Relaxed structures from a DFT study of Sb substituting for Si at the (101) twin boundary in MnP-type NiSi

They can include metastable forms and reference structures, such as a clean host or a free molecule. Learned potentials proposed many of the starting structures, and made any amorphous part.

A periodic cell (Ni112SbSi111), relaxed in r2SCAN with the first 40 atoms held:
224
Lattice="6.6893 7.5588 0 -6.6893 7.5588 0 0 0 26.6576" pbc="T T T"
Si -4.18 5.128 0.208
Si 2.509 5.129 0.208
Si -0.836 4.463 0.3
Ni -2.244 6.385 0.345
Ni 0.572 6.385 0.345
Ni 4.445 6.385 0.345
Si -0.836 12.023 0.3
Ni 0.572 13.943 0.345
Ni -2.636 4.137 1.7
Ni 0.964 4.137 1.699
Ni -2.636 11.696 1.7
Ni 0.964 11.696 1.699
Si 0.841 1.821 1.822
Ni -4.182 7.773 1.778
Ni 2.507 7.773 1.778
Si -2.514 9.378 1.822
Si 0.841 9.38 1.822
Si 4.175 9.378 1.822
Ni -0.835 7.816 1.908
Ni 5.854 7.816 1.908
Ni -0.835 4.036 24.75
Ni -0.835 11.595 24.75
Si -2.514 5.599 24.836
Si 0.841 5.6 24.835
Si 4.175 5.599 24.836
Si 0.841 13.159 24.835
Ni 2.507 3.994 24.88
Ni 2.507 11.553 24.88
Ni -5.725 7.917 24.958
Ni -2.636 7.916 24.958
Ni 0.964 7.916 24.958
Ni 4.053 7.916 24.958
Ni -2.244 2.605 26.313
Ni 0.572 2.605 26.313
Ni -2.244 10.165 26.313
Ni 0.572 10.164 26.313
Si -0.836 8.243 26.357
Si 5.853 8.243 26.357
Si -4.18 8.908 26.449
Si 2.509 8.908 26.449
Si -2.507 6.305 2.582
Si 0.834 6.303 2.582
Si 4.185 6.302 2.582
Si 0.83 13.86 2.583
Si -0.836 4.371 3.183
Si -0.836 11.925 3.192
Si 2.508 4.404 3.31
Si 2.508 11.964 3.31
Si -4.186 8.862 3.821
Si 2.513 8.862 3.821
Si -0.836 1.3 3.88
Si -0.836 8.864 3.879
Ni -2.501 2.866 4.017
Ni 0.828 2.866 4.017
Ni -2.507 10.424 4.02
Ni 0.833 10.425 4.019
Ni -4.186 6.609 4.128
Ni -0.835 6.576 4.132
Ni 2.51 6.609 4.128
Ni -0.837 14.13 4.137
Ni -2.523 8.214 5.439
Ni 0.855 8.216 5.442
Ni 4.179 8.206 5.448
Ni -0.834 4.365 5.487
Ni 2.506 4.364 5.535
Ni -5.851 8.21 5.45
Ni -0.833 11.924 5.501
Ni 2.515 11.924 5.534
Si -2.505 5.947 5.666
Si 4.182 5.944 5.678
Si 0.836 5.953 5.678
Si 0.838 13.509 5.688
Si -2.492 2.848 6.277
Si 0.82 2.854 6.28
Si -2.516 10.416 6.285
Si 0.845 10.421 6.287
Si -4.188 8.487 7.018
Si -0.831 8.49 6.972
Si 2.512 8.487 7.02
Si 5.856 8.476 7.025
Si -4.176 5.404 7.637
Si -0.836 5.386 7.616
Si 2.502 5.401 7.639
Si -0.835 12.957 7.631
Ni 2.485 3.137 7.849
Ni -5.852 6.978 7.822
Ni -2.501 6.982 7.764
Ni 0.832 6.977 7.801
Ni 4.177 6.977 7.791
Ni -0.839 10.697 7.846
Ni 2.54 10.697 7.846
Ni -0.84 3.124 7.858
Ni -2.5 4.723 9.177
Ni 0.829 4.75 9.17
Ni 4.182 4.755 9.193
Ni -0.821 8.469 9.208
Ni 0.841 12.347 9.186
Ni -4.177 8.471 9.286
Ni 2.496 8.472 9.288
Ni 5.857 8.473 9.297
Si 0.835 2.469 9.444
Si -2.552 10.065 9.401
Si 0.882 10.075 9.367
Si 4.182 10.028 9.483
Si -2.492 6.927 9.989
Si 4.174 6.957 10.031
Si 0.821 6.945 10.098
Si -5.841 6.987 10.132
Si -0.833 4.988 10.734
Si -4.151 5.07 10.735
Si 2.474 5.067 10.731
Si -0.828 12.617 10.751
Ni 0.837 3.519 11.424
Ni 0.938 11.141 11.408
Si -0.841 1.958 11.509
Ni -2.515 3.551 11.532
Si -4.194 9.513 11.506
Sb -0.843 9.505 11.529
Si 2.537 9.504 11.505
Ni -2.609 11.189 11.529
Ni -0.957 7.077 11.642
Ni -4.031 7.213 11.627
Ni 2.589 7.205 11.629
Ni 5.751 7.211 11.629
Ni -0.606 4.927 12.997
Ni 2.276 4.942 12.992
Ni -4.4 4.976 12.998
Si -5.832 6.883 13.035
Ni -0.576 12.525 12.991
Si 4.181 6.274 13.119
Si 0.834 6.83 13.096
Si -2.505 6.273 13.178
Si 4.182 10.021 13.537
Si 0.819 3.086 13.63
Si -2.577 10.189 13.616
Ni -0.59 1.169 13.681
Ni -4.417 8.748 13.691
Ni 2.25 8.735 13.687
Si 0.871 10.685 13.659
Ni -0.622 8.708 13.807
Ni -0.972 3.426 15.043
Ni 2.657 10.992 15.048
Ni 2.563 3.451 15.083
Ni 4.178 7.345 15.126
Ni -0.927 10.998 15.062
Si -4.17 5.749 15.175
Si -0.843 5.744 15.168
Si 2.497 5.756 15.161
Ni -5.85 7.309 15.242
Ni -2.506 7.357 15.166
Si -0.84 13.307 15.166
Ni 0.83 7.314 15.278
Si -0.835 1.256 15.922
Si -4.196 8.829 15.934
Si 2.512 8.82 15.927
Si -0.837 8.839 15.997
Si 0.859 10.76 16.549
Si 0.801 3.193 16.561
Si -2.501 3.157 16.669
Si -2.519 10.737 16.652
Si -2.511 6.27 17.192
Si 0.831 6.264 17.244
Si 4.178 6.255 17.171
Si 0.837 13.82 17.221
Ni -0.84 4.704 17.383
Ni 2.494 4.702 17.377
Ni -0.83 12.258 17.368
Ni 2.511 12.26 17.378
Ni 0.827 0.986 17.486
Ni -2.528 8.527 17.492
Ni 4.185 8.51 17.477
Ni 0.852 8.553 17.497
Ni -4.186 6.916 18.802
Ni -0.844 6.916 18.808
Ni 2.518 6.912 18.8
Ni 5.846 6.906 18.799
Ni 0.839 10.759 18.85
Ni -2.507 3.203 18.893
Ni 0.822 3.202 18.855
Ni -2.514 10.761 18.885
Si -0.841 1.607 19.04
Si -4.195 9.184 19.027
Si -0.837 9.176 19.035
Si 2.515 9.178 19.029
Si 2.504 4.71 19.64
Si -0.835 12.26 19.639
Si 2.505 12.273 19.642
Si -0.837 4.712 19.651
Si -5.863 6.637 20.369
Si -2.512 6.637 20.373
Si 0.835 6.642 20.368
Si 4.186 6.63 20.373
Si 0.831 2.174 20.98
Si -2.509 9.724 20.988
Si 0.837 9.73 20.977
Si 4.182 9.725 20.991
Ni -4.185 8.144 21.124
Ni 2.51 8.141 21.125
Ni -2.517 4.434 21.215
Ni 0.84 4.436 21.209
Ni -0.835 8.145 21.164
Ni 5.853 8.143 21.168
Ni -2.514 11.989 21.212
Ni 0.84 11.992 21.208
Ni -0.838 2.796 22.526
Ni 2.506 2.83 22.53
Ni -0.836 10.353 22.524
Ni 2.506 10.389 22.531
Ni -5.861 6.645 22.638
Ni -2.507 6.646 22.638
Ni 0.831 6.646 22.637
Ni 4.184 6.644 22.638
Si -4.184 5.083 22.834
Si -0.838 5.085 22.779
Si 2.508 5.082 22.834
Si -0.837 12.64 22.778
Si -4.183 8.184 23.348
Si 2.508 8.183 23.349
Si -0.836 8.147 23.469
Si 5.852 8.148 23.472
Si 0.832 2.523 24.076
Si -2.506 10.083 24.075
Si 0.832 10.081 24.076
Si 4.182 10.083 24.077

A periodic cell (Ni112SbSi111), relaxed in r2SCAN with the first 40 atoms held:
224
Lattice="6.6893 7.5588 0 -6.6893 7.5588 0 0 0 26.6576" pbc="T T T"
Si -4.18 5.128 0.208
Si 2.509 5.129 0.208
Si -0.836 4.463 0.3
Ni -2.244 6.385 0.345
Ni 0.572 6.385 0.345
Ni 4.445 6.385 0.345
Si -0.836 12.023 0.3
Ni 0.572 13.943 0.345
Ni -2.636 4.137 1.7
Ni 0.964 4.137 1.699
Ni -2.636 11.696 1.7
Ni 0.964 11.696 1.699
Si 0.841 1.821 1.822
Ni -4.182 7.773 1.778
Ni 2.507 7.773 1.778
Si -2.514 9.378 1.822
Si 0.841 9.38 1.822
Si 4.175 9.378 1.822
Ni -0.835 7.816 1.908
Ni 5.854 7.816 1.908
Ni -0.835 4.036 24.75
Ni -0.835 11.595 24.75
Si -2.514 5.599 24.836
Si 0.841 5.6 24.835
Si 4.175 5.599 24.836
Si 0.841 13.159 24.835
Ni 2.507 3.994 24.88
Ni 2.507 11.553 24.88
Ni -5.725 7.917 24.958
Ni -2.636 7.916 24.958
Ni 0.964 7.916 24.958
Ni 4.053 7.916 24.958
Ni -2.244 2.605 26.313
Ni 0.572 2.605 26.313
Ni -2.244 10.165 26.313
Ni 0.572 10.164 26.313
Si -0.836 8.243 26.357
Si 5.853 8.243 26.357
Si -4.18 8.908 26.449
Si 2.509 8.908 26.449
Si -2.513 6.303 2.58
Si 0.832 6.304 2.584
Si 4.189 6.303 2.582
Si 0.831 13.859 2.583
Si -0.838 4.368 3.182
Si -0.834 11.925 3.195
Si 2.509 4.405 3.307
Si 2.506 11.961 3.316
Si -4.185 8.863 3.823
Si 2.511 8.864 3.824
Si -0.833 1.305 3.879
Si -0.841 8.863 3.881
Ni -2.504 2.866 4.021
Ni 0.831 2.868 4.022
Ni -2.507 10.426 4.022
Ni 0.83 10.424 4.027
Ni -4.187 6.61 4.132
Ni -0.846 6.575 4.129
Ni 2.515 6.612 4.124
Ni -0.833 14.134 4.138
Ni -2.528 8.213 5.446
Ni 0.842 8.225 5.445
Ni 4.189 8.212 5.446
Ni -0.842 4.36 5.484
Ni 2.517 4.358 5.528
Ni -5.847 8.219 5.459
Ni -0.832 11.928 5.504
Ni 2.506 11.928 5.545
Si 0.836 5.939 5.635
Si -2.511 5.949 5.677
Si 4.186 5.949 5.678
Si 0.836 13.52 5.697
Si -2.498 2.858 6.287
Si 0.832 2.865 6.291
Si -2.515 10.416 6.288
Si 0.833 10.427 6.3
Si -4.187 8.492 7.036
Si -0.852 8.504 6.995
Si 2.525 8.511 7.001
Si 5.858 8.487 7.031
Si -0.835 5.38 7.605
Si 2.505 5.388 7.62
Si -0.836 12.96 7.638
Si -4.184 5.41 7.652
Ni 0.833 6.973 7.696
Ni -5.857 6.986 7.836
Ni -2.506 6.985 7.783
Ni 4.176 6.985 7.784
Ni -0.835 3.131 7.867
Ni 2.504 3.134 7.872
Ni -0.851 10.705 7.857
Ni 2.521 10.708 7.863
Ni 0.835 4.717 9.182
Ni -2.499 4.752 9.198
Ni 4.175 4.751 9.198
Ni 0.836 12.338 9.199
Ni -4.182 8.485 9.31
Ni 5.854 8.484 9.31
Ni -0.944 8.557 9.262
Ni 2.619 8.557 9.264
Si 0.836 10.059 9.421
Si 0.835 2.466 9.463
Si -2.553 10.09 9.524
Si 4.226 10.091 9.524
Si -2.518 6.94 10.021
Si 4.192 6.939 10.021
Sb 0.836 7.057 10.146
Si -5.854 6.984 10.151
Si -4.19 5.039 10.755
Si -0.874 4.975 10.789
Si 2.547 4.973 10.788
Si -0.826 12.599 10.755
Ni 0.834 3.518 11.442
Ni 0.834 11.059 11.424
Si -0.848 1.96 11.533
Si -4.171 9.52 11.533
Si -0.864 9.521 11.536
Si 2.534 9.523 11.537
Ni -2.529 3.572 11.606
Ni -2.488 11.13 11.605
Ni -4.044 7.2 11.65
Ni -1.071 7.199 11.734
Ni 2.744 7.199 11.733
Ni 5.716 7.2 11.651
Ni -0.562 4.942 13.018
Ni 2.233 4.942 13.018
Si -5.853 6.875 13.039
Ni -0.545 12.496 12.998
Ni 2.216 12.497 12.997
Si 0.836 6.858 13.099
Si -2.535 6.128 13.161
Si 4.206 6.128 13.161
Si -2.509 9.942 13.579
Si 4.181 9.942 13.579
Si 0.837 10.645 13.648
Ni -0.563 1.166 13.693
Si 0.837 3.087 13.653
Ni -4.454 8.725 13.692
Ni -0.557 8.732 13.705
Ni 2.229 8.732 13.705
Ni -0.964 3.417 15.047
Ni 2.636 3.416 15.048
Ni -0.963 10.975 15.046
Ni 2.635 10.975 15.048
Ni -2.513 7.338 15.115
Ni 4.185 7.338 15.115
Si -4.185 5.733 15.169
Si -0.841 5.735 15.181
Si 2.511 5.736 15.181
Si -0.834 13.291 15.17
Ni -5.854 7.297 15.253
Ni 0.835 7.303 15.283
Si -0.832 1.254 15.931
Si -4.185 8.812 15.931
Si -0.837 8.812 15.94
Si 2.51 8.811 15.94
Si 0.835 3.19 16.539
Si 0.836 10.748 16.539
Si -2.506 3.153 16.66
Si -2.508 10.712 16.66
Si -2.51 6.258 17.173
Si 0.836 6.253 17.248
Si 4.183 6.258 17.173
Si 0.836 13.814 17.231
Ni -0.834 4.693 17.374
Ni 2.507 4.693 17.373
Ni -0.832 12.252 17.368
Ni 2.506 12.252 17.368
Ni 0.835 0.984 17.483
Ni -2.511 8.507 17.479
Ni 0.835 8.545 17.491
Ni 4.187 8.507 17.479
Ni 0.834 3.197 18.843
Ni -4.177 6.909 18.796
Ni -0.846 6.906 18.803
Ni 2.517 6.909 18.799
Ni 5.848 6.905 18.8
Ni 0.834 10.754 18.844
Ni -2.508 3.198 18.886
Ni -2.51 10.757 18.886
Si -0.835 1.608 19.035
Si -4.185 9.175 19.021
Si -0.839 9.167 19.035
Si 2.509 9.175 19.021
Si -0.834 4.702 19.643
Si 2.507 4.707 19.639
Si -0.833 12.26 19.64
Si 2.505 12.266 19.635
Si -5.857 6.635 20.366
Si -2.509 6.629 20.372
Si 0.833 6.636 20.366
Si 4.186 6.629 20.372
Si 0.836 2.171 20.974
Si -2.507 9.721 20.987
Si 0.836 9.728 20.974
Si 4.183 9.721 20.987
Ni -4.182 8.14 21.121
Ni 2.509 8.139 21.121
Ni -2.515 4.428 21.211
Ni 0.842 4.432 21.206
Ni -0.835 8.141 21.163
Ni 5.856 8.141 21.164
Ni -2.513 11.987 21.211
Ni 0.842 11.989 21.205
Ni -0.836 2.793 22.523
Ni -4.183 10.388 22.529
Ni -0.836 10.351 22.523
Ni 2.506 10.387 22.529
Ni -5.859 6.644 22.635
Ni -2.506 6.643 22.636
Ni 0.83 6.644 22.635
Ni 4.185 6.643 22.636
Si -4.183 5.08 22.833
Si -0.837 5.081 22.776
Si 2.508 5.081 22.832
Si -0.836 12.639 22.776
Si -4.182 8.182 23.346
Si 2.507 8.181 23.346
Si -0.836 8.146 23.469
Si 5.853 8.146 23.469
Si 0.832 2.523 24.075
Si -2.506 10.082 24.075
Si 0.832 10.081 24.075
Si 4.183 10.082 24.075

A periodic cell (Ni112SbSi111), relaxed in r2SCAN with the first 40 atoms held:
224
Lattice="6.6893 7.5588 0 -6.6893 7.5588 0 0 0 26.6576" pbc="T T T"
Si -4.18 5.128 0.208
Si 2.509 5.129 0.208
Si -0.836 4.463 0.3
Ni -2.244 6.385 0.345
Ni 0.572 6.385 0.345
Ni 4.445 6.385 0.345
Si -0.836 12.023 0.3
Ni 0.572 13.943 0.345
Ni -2.636 4.137 1.7
Ni 0.964 4.137 1.699
Ni -2.636 11.696 1.7
Ni 0.964 11.696 1.699
Si 0.841 1.821 1.822
Ni -4.182 7.773 1.778
Ni 2.507 7.773 1.778
Si -2.514 9.378 1.822
Si 0.841 9.38 1.822
Si 4.175 9.378 1.822
Ni -0.835 7.816 1.908
Ni 5.854 7.816 1.908
Ni -0.835 4.036 24.75
Ni -0.835 11.595 24.75
Si -2.514 5.599 24.836
Si 0.841 5.6 24.835
Si 4.175 5.599 24.836
Si 0.841 13.159 24.835
Ni 2.507 3.994 24.88
Ni 2.507 11.553 24.88
Ni -5.725 7.917 24.958
Ni -2.636 7.916 24.958
Ni 0.964 7.916 24.958
Ni 4.053 7.916 24.958
Ni -2.244 2.605 26.313
Ni 0.572 2.605 26.313
Ni -2.244 10.165 26.313
Ni 0.572 10.164 26.313
Si -0.836 8.243 26.357
Si 5.853 8.243 26.357
Si -4.18 8.908 26.449
Si 2.509 8.908 26.449
Si -2.506 6.303 2.581
Si 0.832 6.301 2.583
Si 4.184 6.303 2.582
Si 0.833 13.861 2.581
Si -0.837 4.367 3.187
Si -0.834 11.925 3.185
Si 2.508 4.401 3.309
Si 2.508 11.963 3.31
Si -4.182 8.866 3.822
Si 2.51 8.857 3.823
Si -0.836 1.302 3.881
Si -0.836 8.861 3.881
Ni -2.506 2.863 4.021
Ni 0.828 2.866 4.022
Ni -2.502 10.425 4.022
Ni 0.834 10.423 4.018
Ni -4.182 6.612 4.125
Ni -0.838 6.573 4.134
Ni 2.507 6.605 4.128
Ni -0.833 14.132 4.133
Ni -5.842 8.217 5.45
Ni -2.518 8.213 5.447
Ni 0.847 8.206 5.448
Ni 4.176 8.204 5.449
Ni -0.842 4.363 5.492
Ni 2.509 4.356 5.532
Ni -0.822 11.921 5.489
Ni 2.511 11.919 5.535
Si -2.514 5.949 5.669
Si 0.834 5.945 5.679
Si 4.187 5.935 5.662
Si 0.847 13.516 5.679
Si -2.511 2.846 6.285
Si 0.828 2.862 6.293
Si -2.501 10.415 6.289
Si 0.845 10.409 6.282
Si -4.183 8.5 7.024
Si -0.833 8.479 7.003
Si 2.506 8.485 7.022
Si 5.862 8.482 7.011
Si -4.182 5.392 7.639
Si -0.863 5.396 7.607
Si 2.505 5.392 7.622
Si -0.799 12.956 7.596
Ni -5.839 6.984 7.819
Ni -2.522 6.984 7.78
Ni 0.833 6.973 7.808
Ni 4.183 6.973 7.763
Ni -0.816 10.682 7.842
Ni -0.857 3.125 7.853
Ni 2.512 3.136 7.864
Ni 2.514 10.683 7.867
Ni 0.74 4.751 9.133
Ni -2.394 12.285 9.116
Ni -2.518 4.734 9.194
Ni 0.848 12.326 9.186
Ni -0.811 0.92 9.279
Ni -4.186 8.489 9.298
Ni -0.839 8.466 9.268
Ni 2.504 8.482 9.29
Si 0.824 2.48 9.444
Si 0.834 10.039 9.438
Si -2.484 10.027 9.461
Si 4.183 10.039 9.49
Si -2.52 6.941 10.012
Si 4.222 7.017 9.985
Si -5.848 6.978 10.132
Si 0.795 7.04 10.11
Si -0.805 12.62 10.745
Si -4.189 5.033 10.755
Si -0.852 5.042 10.754
Sb 2.531 4.96 10.779
Ni 0.814 11.08 11.43
Si -0.901 1.914 11.512
Ni 0.734 3.447 11.48
Ni -2.507 3.569 11.546
Si -0.782 9.448 11.495
Si -4.156 9.506 11.513
Si 2.508 9.554 11.52
Ni -4.061 7.199 11.637
Ni -0.97 7.188 11.635
Ni 5.712 7.191 11.645
Ni 2.655 7.282 11.647
Ni -2.353 11.025 11.554
Ni -0.588 4.955 13.007
Si -5.861 6.872 13.044
Si 0.824 6.923 13.037
Ni -0.603 12.523 12.998
Ni 2.244 12.511 12.992
Si -2.517 6.215 13.134
Ni 2.16 5.017 13.16
Si 4.17 6.296 13.195
Si -2.508 9.959 13.572
Si 4.169 10.041 13.554
Si 0.827 10.671 13.648
Ni -0.607 1.169 13.695
Si 0.818 3.096 13.7
Ni -4.464 8.747 13.681
Ni -0.566 8.728 13.695
Ni 2.248 8.758 13.698
Ni -0.972 10.991 15.04
Ni -0.983 3.437 15.055
Ni 2.64 3.423 15.066
Ni -2.516 7.363 15.112
Ni 2.624 10.998 15.052
Si -4.186 5.755 15.159
Si -0.849 5.754 15.169
Ni -5.861 7.318 15.25
Ni 4.182 7.367 15.174
Si -0.846 13.308 15.17
Si 2.527 5.757 15.258
Ni 0.835 7.31 15.257
Si -0.835 1.277 15.939
Si -4.189 8.824 15.929
Si -0.836 8.824 15.931
Si 2.498 8.83 15.939
Si 0.829 3.205 16.545
Si 0.826 10.759 16.54
Si -2.52 3.169 16.667
Si -2.503 10.722 16.667
Si -2.515 6.269 17.167
Si 0.83 6.266 17.237
Si 4.187 6.266 17.208
Si 0.831 13.832 17.226
Ni -0.839 4.707 17.372
Ni 2.505 4.699 17.391
Ni -0.828 12.262 17.376
Ni 2.495 12.268 17.368
Ni 0.834 0.997 17.485
Ni -2.51 8.516 17.477
Ni 4.179 8.525 17.49
Ni 0.828 8.555 17.489
Ni 0.832 3.206 18.849
Ni -4.179 6.918 18.795
Ni -0.848 6.913 18.802
Ni 2.507 6.917 18.808
Ni 5.851 6.916 18.808
Ni 0.829 10.764 18.847
Ni -2.514 3.205 18.89
Ni -2.511 10.765 18.89
Si -0.836 1.619 19.038
Si -4.185 9.183 19.022
Si -0.842 9.174 19.037
Si 2.5 9.183 19.024
Si -0.838 4.709 19.642
Si -0.833 12.269 19.646
Si 2.502 12.275 19.636
Si 2.503 4.715 19.652
Si -5.855 6.641 20.37
Si -2.51 6.635 20.371
Si 0.826 6.641 20.371
Si 4.183 6.637 20.375
Si 0.834 2.176 20.976
Si -2.508 9.727 20.989
Si 0.833 9.734 20.975
Si 4.18 9.726 20.99
Ni -4.182 8.146 21.123
Ni 2.505 8.145 21.124
Ni -2.518 4.433 21.211
Ni 0.836 4.436 21.21
Ni -0.837 8.146 21.165
Ni 5.854 8.147 21.166
Ni -2.513 11.993 21.215
Ni 0.842 11.995 21.208
Ni -0.838 2.796 22.524
Ni 2.506 2.833 22.53
Ni -0.837 10.355 22.524
Ni 2.505 10.389 22.53
Ni -5.858 6.647 22.638
Ni -2.508 6.646 22.637
Ni 0.828 6.647 22.638
Ni 4.184 6.646 22.639
Si -4.183 5.082 22.834
Si -0.841 5.083 22.778
Si 2.506 5.085 22.834
Si -0.836 12.643 22.779
Si -4.182 8.185 23.347
Si 2.506 8.183 23.348
Si -0.837 8.148 23.47
Si 5.853 8.148 23.47
Si 0.832 2.524 24.075
Si -2.506 10.084 24.076
Si 0.832 10.081 24.076
Si 4.182 10.083 24.076

A periodic cell (Ni112SbSi111), relaxed in r2SCAN with the first 40 atoms held:
224
Lattice="6.6893 7.5588 0 -6.6893 7.5588 0 0 0 26.6576" pbc="T T T"
Si -4.18 5.128 0.208
Si 2.509 5.129 0.208
Si -0.836 4.463 0.3
Ni -2.244 6.385 0.345
Ni 0.572 6.385 0.345
Ni 4.445 6.385 0.345
Si -0.836 12.023 0.3
Ni 0.572 13.943 0.345
Ni -2.636 4.137 1.7
Ni 0.964 4.137 1.699
Ni -2.636 11.696 1.7
Ni 0.964 11.696 1.699
Si 0.841 1.821 1.822
Ni -4.182 7.773 1.778
Ni 2.507 7.773 1.778
Si -2.514 9.378 1.822
Si 0.841 9.38 1.822
Si 4.175 9.378 1.822
Ni -0.835 7.816 1.908
Ni 5.854 7.816 1.908
Ni -0.835 4.036 24.75
Ni -0.835 11.595 24.75
Si -2.514 5.599 24.836
Si 0.841 5.6 24.835
Si 4.175 5.599 24.836
Si 0.841 13.159 24.835
Ni 2.507 3.994 24.88
Ni 2.507 11.553 24.88
Ni -5.725 7.917 24.958
Ni -2.636 7.916 24.958
Ni 0.964 7.916 24.958
Ni 4.053 7.916 24.958
Ni -2.244 2.605 26.313
Ni 0.572 2.605 26.313
Ni -2.244 10.165 26.313
Ni 0.572 10.164 26.313
Si -0.836 8.243 26.357
Si 5.853 8.243 26.357
Si -4.18 8.908 26.449
Si 2.509 8.908 26.449
Si -2.506 6.302 2.581
Si 0.826 6.301 2.58
Si 4.183 6.305 2.583
Si 0.837 13.861 2.579
Si -0.839 4.366 3.191
Si -0.834 11.926 3.18
Si 2.505 4.404 3.304
Si 2.509 11.961 3.313
Si -4.181 8.863 3.82
Si 2.505 8.862 3.824
Si -0.834 1.302 3.881
Si -0.84 8.864 3.877
Ni -2.505 2.863 4.025
Ni 0.829 2.866 4.018
Ni -2.506 10.426 4.017
Ni 0.831 10.424 4.018
Ni -4.179 6.61 4.128
Ni -0.841 6.574 4.135
Ni 2.496 6.61 4.122
Ni -0.827 14.132 4.128
Ni -5.835 8.213 5.446
Ni -2.515 8.213 5.447
Ni 0.829 8.214 5.446
Ni 4.175 8.218 5.441
Ni -0.838 4.363 5.498
Ni 2.496 4.354 5.524
Ni -0.824 11.915 5.48
Ni 2.512 11.921 5.539
Si 4.181 5.924 5.617
Si -2.507 5.947 5.675
Si 0.829 5.953 5.684
Si 0.842 13.511 5.683
Si -2.507 2.855 6.294
Si 0.837 2.859 6.289
Si -2.507 10.417 6.278
Si 0.827 10.419 6.288
Si -0.814 0.937 7
Si -4.181 8.491 7.025
Si -0.838 8.485 7.02
Si 2.485 8.503 7.005
Si -4.182 5.4 7.643
Si -0.839 5.394 7.629
Si 2.502 5.386 7.616
Si -0.834 12.936 7.6
Ni 4.18 6.962 7.651
Ni -5.854 6.978 7.813
Ni -2.511 6.982 7.78
Ni 0.83 6.979 7.814
Ni -0.836 3.138 7.857
Ni 2.523 3.134 7.861
Ni -0.854 10.689 7.856
Ni 2.505 10.7 7.862
Ni -2.507 4.737 9.193
Ni 0.837 4.782 9.188
Ni -2.507 12.253 9.192
Ni 0.832 12.34 9.187
Ni -0.705 0.992 9.274
Ni -4.183 8.485 9.294
Ni -0.836 8.484 9.294
Ni 2.378 8.551 9.275
Si 0.887 2.534 9.455
Si -2.51 10.03 9.507
Si 4.181 10.048 9.471
Si 0.782 10.092 9.455
Si -2.509 6.943 10.007
Sb 4.181 7.049 10.044
Si -5.805 6.963 10.126
Si 0.785 6.965 10.126
Si -4.171 5.037 10.752
Si -0.846 5.039 10.752
Si 2.459 4.994 10.782
Si -0.788 12.554 10.783
Si -0.82 1.957 11.544
Ni -2.509 3.533 11.528
Ni 0.817 3.532 11.453
Si -4.176 9.527 11.529
Si -0.845 9.527 11.529
Si 2.488 9.517 11.544
Ni -2.51 11.135 11.54
Ni 0.851 11.09 11.453
Ni -4.032 7.21 11.641
Ni -0.987 7.211 11.642
Ni 2.467 7.196 11.714
Ni 5.893 7.196 11.716
Ni -0.633 4.933 13
Ni 2.268 4.956 13.02
Ni -0.599 12.514 13.021
Ni 2.304 12.492 13
Si -5.777 6.836 13.112
Si 0.759 6.837 13.112
Si -2.51 6.287 13.166
Si 4.179 6.296 13.162
Si 4.181 10.039 13.547
Si -2.509 10.085 13.549
Ni -0.587 1.174 13.713
Si 0.834 3.091 13.655
Ni -4.409 8.744 13.701
Ni -0.609 8.744 13.701
Ni 2.259 8.733 13.713
Si 0.838 10.65 13.654
Ni -0.959 3.425 15.057
Ni 2.623 3.44 15.058
Ni -0.951 10.998 15.056
Ni 2.631 10.983 15.059
Si -4.172 5.74 15.172
Si -0.848 5.739 15.173
Si 2.505 5.759 15.181
Ni -2.51 7.355 15.162
Ni 4.18 7.36 15.154
Si -0.836 13.317 15.181
Ni -5.837 7.319 15.279
Ni 0.817 7.32 15.278
Si -0.829 1.263 15.948
Si -4.179 8.838 15.942
Si -0.838 8.839 15.941
Si 2.501 8.822 15.948
Si 0.833 3.201 16.551
Si 0.837 10.76 16.551
Si -2.507 3.16 16.668
Si -2.508 10.733 16.664
Si -2.508 6.263 17.192
Si 0.831 6.263 17.244
Si 4.181 6.263 17.186
Si 0.84 13.822 17.244
Ni -0.833 4.698 17.38
Ni 2.502 4.704 17.379
Ni -0.83 12.263 17.38
Ni 2.506 12.258 17.38
Ni 0.841 0.994 17.495
Ni -2.507 8.522 17.487
Ni 4.182 8.516 17.49
Ni 0.828 8.553 17.495
Ni -4.174 6.915 18.805
Ni -0.844 6.912 18.81
Ni 2.512 6.915 18.805
Ni 5.848 6.912 18.809
Ni -2.509 3.202 18.893
Ni 0.834 3.203 18.853
Ni -2.509 10.764 18.891
Ni 0.833 10.762 18.853
Si -0.835 1.614 19.04
Si -4.181 9.182 19.029
Si -0.838 9.174 19.043
Si 2.505 9.181 19.026
Si -0.835 4.706 19.648
Si 2.505 4.713 19.643
Si -0.834 12.266 19.648
Si 2.506 12.27 19.643
Si -5.856 6.639 20.371
Si -2.506 6.633 20.377
Si 0.832 6.64 20.371
Si 4.183 6.634 20.375
Si 0.836 2.174 20.979
Si -2.507 9.726 20.992
Si 0.835 9.732 20.979
Si 4.182 9.724 20.992
Ni -4.181 8.143 21.126
Ni 2.508 8.143 21.125
Ni -2.514 4.431 21.216
Ni 0.841 4.435 21.211
Ni -0.835 8.145 21.169
Ni 5.856 8.144 21.168
Ni -2.514 11.992 21.216
Ni 0.842 11.994 21.211
Ni -0.836 2.795 22.525
Ni 2.506 2.831 22.532
Ni -0.836 10.354 22.526
Ni 2.506 10.389 22.531
Ni -5.858 6.646 22.639
Ni -2.505 6.645 22.64
Ni 0.83 6.646 22.639
Ni 4.184 6.646 22.639
Si -4.182 5.083 22.835
Si -0.837 5.083 22.779
Si 2.507 5.083 22.835
Si -0.837 12.642 22.779
Si -4.182 8.184 23.349
Si 2.507 8.184 23.349
Si -0.836 8.148 23.472
Si 5.853 8.148 23.471
Si 0.832 2.523 24.076
Si -2.506 10.083 24.077
Si 0.832 10.082 24.076
Si 4.183 10.083 24.076
